Relaxed structures: SrPtAl2Si

One point defect at a time was put into SrPtAl2Si: Pt-on-Al antisite; Sr interstitial. The perfect cell has 25 atoms. Its lattice was held, and the atoms relaxed.

SrPtAl2Si (I4mm), relaxed in PBEsol (our DFT code):
{"group": "I4mm", "cell": {"a": 4.213, "c": 10.877}, "sites": [["Al", "4b", 0, 0.5, 0.2454], ["Pt", "2a", 0, 0, 0.368], ["Si", "2a", 0, 0, 0.5937], ["Sr", "2a", 0, 0, 0.0014]]}

SrPtAl2Si (I4mm), relaxed in SG4 (VASP):
{"group": "I4mm", "cell": {"a": 4.21, "c": 10.871}, "sites": [["Al", "4b", 0, 0.5, 0.2453], ["Pt", "2a", 0, 0, 0.3684], ["Si", "2a", 0, 0, 0.594], ["Sr", "2a", 0, 0, 0.0011]]}

A neutral Pt-on-Al antisite in SrPtAl2Si (I4mm), 25-atom cell, relaxed in r2SCAN (our DFT code):
25
Lattice="6.3423 2.1141 5.4908 2.1141 -6.3423 5.4908 6.3423 2.1141 -5.4908" pbc="T T T"
Al 6.383 0.015 -2.781
Al 8.53 2.176 -2.798
Sr 4.23 -0.019 -0.07
Sr 8.456 0 0.025
Si 6.326 -2.086 1.125
Si 10.587 2.086 1.125
Al 6.342 -4.228 2.735
Al 4.188 -2.129 2.71
Al 8.467 -2.098 2.677
Al 10.653 -0.085 2.712
Al 6.26 0.085 2.712
Al 8.445 2.098 2.677
Pt 4.198 -4.251 4.046
Pt 8.486 -4.205 4.046
Pt 8.456 0 4.033
Pt 4.216 -0.092 4.168
Pt 12.697 0.092 4.168
Sr 6.341 -2.095 5.421
Sr 10.604 -2.119 5.459
Sr 14.765 -2.109 5.459
Si 4.252 -4.235 6.548
Si 8.433 -4.221 6.548
Si 8.456 0 6.554
Pt 6.342 -4.228 7.846
Al 8.383 -2.176 8.184

A neutral Pt-on-Al antisite in SrPtAl2Si (I4mm), 25-atom cell, relaxed in PBEsol (our DFT code):
25
Lattice="6.3196 2.1065 5.4383 2.1065 -6.3196 5.4383 6.3196 2.1065 -5.4383" pbc="T T T"
Al 8.503 2.178 -2.776
Al 6.364 0.006 -2.749
Sr 4.215 -0.026 -0.069
Sr 8.426 0 0.035
Si 6.301 -2.069 1.11
Si 10.551 2.069 1.11
Al 8.443 -2.09 2.646
Al 8.409 2.09 2.646
Al 6.32 -4.213 2.711
Al 4.168 -2.113 2.689
Al 10.615 -0.097 2.688
Al 6.237 0.097 2.688
Pt 4.178 -4.236 4.006
Pt 8.461 -4.19 4.006
Pt 8.426 0 4.001
Pt 4.199 -0.071 4.134
Pt 12.653 0.071 4.134
Sr 6.318 -2.081 5.369
Sr 10.565 -2.113 5.426
Sr 14.713 -2.1 5.426
Si 4.252 -4.215 6.457
Si 8.387 -4.211 6.457
Si 8.426 0 6.475
Pt 6.32 -4.213 7.788
Al 8.349 -2.178 8.1

A neutral Pt-on-Al antisite in SrPtAl2Si (I4mm), 25-atom cell, relaxed in SG4 (VASP):
25
Lattice="6.3149 2.105 5.4356 2.105 -6.3149 5.4356 6.3149 2.105 -5.4356" pbc="T T T"
Al 8.495 2.176 -2.778
Al 6.359 0.003 -2.748
Sr 4.211 -0.026 -0.071
Sr 8.42 0 0.033
Si 6.297 -2.067 1.11
Si 10.543 2.067 1.11
Al 8.437 -2.088 2.643
Al 8.402 2.088 2.643
Al 6.315 -4.21 2.706
Al 4.166 -2.108 2.688
Al 10.606 -0.096 2.685
Al 6.234 0.096 2.685
Pt 4.175 -4.232 4.006
Pt 8.454 -4.188 4.006
Pt 8.42 0 4.002
Pt 4.196 -0.064 4.132
Pt 12.644 0.064 4.132
Sr 6.314 -2.079 5.365
Sr 10.555 -2.112 5.425
Sr 14.704 -2.098 5.425
Si 4.252 -4.211 6.455
Si 8.378 -4.209 6.455
Si 8.42 0 6.473
Pt 6.315 -4.21 7.794
Al 8.345 -2.176 8.093

A neutral Sr interstitial in SrPtAl2Si (I4mm), 25-atom cell, relaxed in r2SCAN (our DFT code):
{"group": "I4", "cell": {"a": 9.455, "c": 10.982}, "sites": [["Al", "4b", 0, 0.5, 0.2476], ["Al", "8c", 0.091, 0.789, 0.2628], ["Al", "8c", 0.1231, 0.7626, 0.7391], ["Pt", "2a", 0, 0, 0.3734], ["Pt", "8c", 0.0926, 0.2984, 0.8685], ["Si", "2a", 0, 0, 0.5917], ["Si", "8c", 0.0878, 0.2995, 0.09], ["Sr", "2a", 0, 0, 0.0837], ["Sr", "2a", 0, 0, 0.8457], ["Sr", "8c", 0.1032, 0.2961, 0.5101]]}

A neutral Sr interstitial in SrPtAl2Si (I4mm), 25-atom cell, relaxed in PBEsol (our DFT code):
{"group": "I4", "cell": {"a": 9.421, "c": 10.877}, "sites": [["Al", "4b", 0, 0.5, 0.2472], ["Al", "8c", 0.0912, 0.7891, 0.263], ["Al", "8c", 0.1227, 0.764, 0.738], ["Pt", "2a", 0, 0, 0.3744], ["Pt", "8c", 0.0919, 0.2973, 0.8686], ["Si", "2a", 0, 0, 0.5924], ["Si", "8c", 0.0875, 0.2985, 0.0892], ["Sr", "2a", 0, 0, 0.0847], ["Sr", "2a", 0, 0, 0.8462], ["Sr", "8c", 0.103, 0.2963, 0.5111]]}

A neutral Sr interstitial in SrPtAl2Si (I4mm), 25-atom cell, relaxed in SG4 (VASP):
{"group": "I4", "cell": {"a": 9.414, "c": 10.871}, "sites": [["Al", "4b", 0, 0.5, 0.2471], ["Al", "8c", 0.0913, 0.789, 0.2629], ["Al", "8c", 0.1227, 0.764, 0.7379], ["Pt", "2a", 0, 0, 0.3745], ["Pt", "8c", 0.0918, 0.2973, 0.8689], ["Si", "2a", 0, 0, 0.5925], ["Si", "8c", 0.0874, 0.2985, 0.0894], ["Sr", "2a", 0, 0, 0.0848], ["Sr", "2a", 0, 0, 0.8461], ["Sr", "8c", 0.1029, 0.2963, 0.5108]]}
